Relaxed crystal structures

PbBr2 (Cmce), relaxed in PBE:
{"group": "Cmce", "cell": {"a": 4.497, "b": 7.777, "c": 14.605}, "sites": [["Pb", "4a", 0, 0, 0], ["Br", "8f", 0, 0.1665, 0.3862]]}

PbBrF (P4/nmm), relaxed in PBE:
{"group": "P4/nmm", "origin": 2, "cell": {"a": 4.143, "c": 8.579}, "sites": [["Pb", "2c", 0.25, 0.25, 0.177], ["F", "2a", 0.75, 0.25, 0], ["Br", "2c", 0.25, 0.25, 0.668]]}

Cs2Pb2O3 (I213), relaxed in PBE:
{"group": "I2_13", "cell": {"a": 9.305}, "sites": [["Cs", "8a", 0.2426, 0.2426, 0.2426], ["Pb", "8a", 0.0139, 0.0139, 0.0139], ["O", "12b", 0.9906, 0, 0.25]]}

Pb2BrF3 (P-3m1), relaxed in PBE:
{"group": "P-3m1", "cell": {"a": 4.343, "c": 7.347}, "sites": [["Pb", "2d", "1/3", "2/3", 0.3075], ["F", "2d", "1/3", "2/3", 0.6474], ["F", "1b", 0, 0, 0.5], ["Br", "1a", 0, 0, 0]]}

Pb3BrF5 (P21/m), relaxed in PBE:
{"group": "P2_1/m", "cell": {"a": 8.584, "b": 4.071, "c": 10.663, "beta": 104.29}, "sites": [["Pb", "2e", 0.4066, 0.25, 0.1418], ["Pb", "2e", 0.9095, 0.25, 0.1471], ["Pb", "2e", 0.2237, 0.25, 0.56], ["Br", "2e", 0.2283, 0.75, 0.2846], ["F", "2e", 0.7718, 0.75, 0.2197], ["F", "2e", 0.9416, 0.25, 0.4035], ["F", "2e", 0.602, 0.25, 0.3543], ["F", "2e", 0.1239, 0.25, 0.0096], ["F", "2e", 0.6261, 0.25, 1.003]]}

Pb4O3Br2 (P42/mcm), relaxed in PBE:
{"group": "P4_2/mcm", "cell": {"a": 5.804, "c": 13.269}, "sites": [["Pb", "8o", 0.2681, 0.2681, 0.1533], ["O", "2d", 0.5, 0.5, 0.25], ["O", "4e", 0, 0.5, 0.25], ["Br", "4j", 0.2725, 0.2725, 0.5]]}

Pb2BrF3 (P31m), relaxed in PBE:
{"group": "P31m", "cell": {"a": 7.581, "c": 7.654}, "sites": [["Pb", "3c", 0.3018, 0, 0], ["Pb", "3c", 0.6237, 0, 0.3986], ["Br", "1a", 0, 0, 0.693], ["Br", "2b", "1/3", "2/3", 0.7403], ["F", "1a", 0, 0, 0.1008], ["F", "2b", "1/3", "2/3", 0.302], ["F", "3c", 0.2984, 0, 0.3226], ["F", "3c", 0.642, 0, 0.0844]]}

Pb3BrF5 (Pmn21), relaxed in PBE:
{"group": "Pmn2_1", "cell": {"a": 4.163, "b": 11.236, "c": 7.6}, "sites": [["Pb", "2a", 0, 0.0013, 0.09], ["Pb", "2a", 0, 0.3057, 0.4338], ["Pb", "2a", 0, 0.7165, 0.4347], ["Br", "2a", 0, 0.4953, 0.7712], ["F", "2a", 0, 0.0926, 0.4054], ["F", "2a", 0, 0.2893, 0.1187], ["F", "2a", 0, 0.7518, 0.0863], ["F", "2a", 0, 0.1324, 0.8399], ["F", "2a", 0, 0.8832, 0.6225]]}
